Relaxed structures from a DFT study of Al on Ga's site next to F on N's site in GaN (P63mc)

They can include metastable forms, forms that only their symmetry keeps from distorting, and reference structures, such as a clean host or a free molecule. Many lattices were held, and may come from another functional. Learned potentials proposed many of the starting structures, and made any amorphous part.

The perfect crystal (78 Ga and 78 N atoms), relaxed in r2SCAN with the lattice held:
156
Lattice="11.1438 -2.7574 5.1846 -1.592 -8.2721 10.3692 6.3679 -5.5148 -10.3692" pbc="T T T"
N 7.96 -6.434 -8.416
Ga 6.368 -7.353 -7.777
N 6.368 -7.353 -5.823
N 9.552 -7.353 -5.823
N 12.736 -7.353 -5.823
N 4.776 -4.595 -5.823
Ga 6.368 -9.192 -5.184
Ga 4.776 -6.434 -5.183
Ga 7.96 -6.434 -5.184
Ga 11.144 -6.434 -5.184
N 6.368 -9.191 -3.231
N 9.552 -9.192 -3.231
N 12.736 -9.192 -3.231
N 15.92 -9.191 -3.231
N 4.776 -6.434 -3.231
N 7.96 -6.434 -3.231
N 11.144 -6.434 -3.231
N 3.184 -3.677 -3.231
N 6.368 -3.677 -3.231
Ga 4.775 -10.11 -2.593
Ga 7.96 -10.11 -2.592
Ga 11.144 -10.11 -2.592
Ga 14.328 -10.11 -2.592
Ga 6.368 -7.353 -2.593
Ga 9.551 -7.353 -2.592
Ga 12.736 -7.353 -2.593
Ga 15.92 -7.352 -2.592
Ga 4.776 -4.595 -2.593
Ga 7.959 -4.595 -2.592
N 6.368 -12.868 -0.639
N 4.776 -10.11 -0.639
N 7.96 -10.11 -0.639
N 11.144 -10.11 -0.639
N 14.328 -10.11 -0.639
N 3.184 -7.353 -0.639
N 6.368 -7.353 -0.639
N 9.552 -7.353 -0.639
N 12.736 -7.353 -0.639
N 4.776 -4.595 -0.639
N 7.96 -4.595 -0.639
N 11.144 -4.596 -0.639
N 3.184 -1.838 -0.639
Ga 4.776 -11.949 0
Ga 7.96 -11.949 0
Ga 11.144 -11.949 0
Ga 14.328 -11.949 0
Ga 3.184 -9.191 0
Ga 6.368 -9.192 0.001
Ga 9.552 -9.191 0
Ga 12.736 -9.191 0
Ga 4.776 -6.434 0
Ga 7.959 -6.434 0
Ga 11.144 -6.435 0
Ga 14.328 -6.434 0
Ga 3.184 -3.677 0
Ga 6.368 -3.677 0.001
Ga 9.552 -3.677 0
Ga 1.592 -0.919 0
N 9.552 -14.706 1.953
N 4.776 -11.949 1.953
N 7.96 -11.949 1.953
N 11.144 -11.949 1.953
N 14.328 -11.949 1.953
N 3.184 -9.192 1.953
N 6.368 -9.191 1.953
N 9.552 -9.191 1.954
N 12.736 -9.191 1.953
N 1.592 -6.434 1.953
N 4.776 -6.434 1.953
N 7.96 -6.434 1.953
N 11.144 -6.434 1.953
N 3.184 -3.677 1.953
N 6.368 -3.677 1.953
N 9.552 -3.677 1.953
Ga 6.368 -12.868 2.593
Ga 9.552 -12.867 2.592
Ga 12.735 -12.868 2.593
Ga 4.776 -10.11 2.592
Ga 7.96 -10.11 2.592
Ga 11.144 -10.11 2.592
Ga 14.328 -10.11 2.592
Ga 3.183 -7.353 2.592
Ga 6.368 -7.353 2.592
Ga 9.552 -7.352 2.592
Ga 12.736 -7.353 2.593
Ga 1.591 -4.595 2.593
Ga 4.775 -4.595 2.592
Ga 7.96 -4.596 2.592
Ga 11.144 -4.595 2.592
Ga 3.184 -1.838 2.592
Ga 6.368 -1.838 2.591
N 14.328 -15.625 4.546
N 6.368 -12.868 4.546
N 9.552 -12.868 4.546
N 12.736 -12.868 4.546
N 1.592 -10.11 4.546
N 4.776 -10.11 4.546
N 7.96 -10.11 4.546
N 11.144 -10.11 4.546
N 3.184 -7.353 4.546
N 6.368 -7.353 4.546
N 9.552 -7.353 4.546
N 12.736 -7.353 4.546
N 1.592 -4.595 4.546
N 4.776 -4.595 4.546
N 7.96 -4.595 4.546
N 11.144 -4.596 4.546
Ga 12.735 -14.706 5.185
Ga 4.777 -11.949 5.185
Ga 7.96 -11.949 5.184
Ga 11.144 -11.949 5.185
Ga 3.184 -9.191 5.185
Ga 6.368 -9.191 5.185
Ga 9.552 -9.191 5.186
Ga 12.736 -9.191 5.185
Ga 1.591 -6.434 5.185
Ga 4.776 -6.435 5.185
Ga 7.96 -6.434 5.185
Ga 11.144 -6.435 5.185
Ga 3.184 -3.677 5.184
Ga 6.368 -3.677 5.185
Ga 9.552 -3.676 5.185
N 12.736 -14.706 7.138
N 7.96 -11.949 7.138
N 11.144 -11.949 7.138
N 3.184 -9.192 7.138
N 6.368 -9.192 7.138
N 9.552 -9.191 7.138
N 1.592 -6.434 7.138
N 4.776 -6.434 7.138
N 7.96 -6.434 7.138
N 11.144 -6.434 7.138
Ga 9.551 -12.868 7.776
Ga 12.736 -12.868 7.777
Ga 1.592 -10.11 7.777
Ga 4.776 -10.11 7.777
Ga 7.96 -10.11 7.777
Ga 11.144 -10.11 7.776
Ga 0 -7.353 7.776
Ga 3.184 -7.352 7.777
Ga 6.368 -7.353 7.777
Ga 9.552 -7.352 7.776
N 4.776 -10.11 9.73
N 7.96 -10.11 9.73
N 11.144 -10.11 9.73
N 3.184 -7.353 9.73
N 6.368 -7.353 9.73
N 9.552 -7.353 9.73
Ga 11.144 -11.949 10.37
Ga 3.184 -9.191 10.37
Ga 6.368 -9.191 10.369
Ga 9.552 -9.191 10.37
N 11.144 -11.949 12.323
N 6.368 -9.191 12.323
N 9.552 -9.191 12.323
Ga 7.959 -10.111 12.962
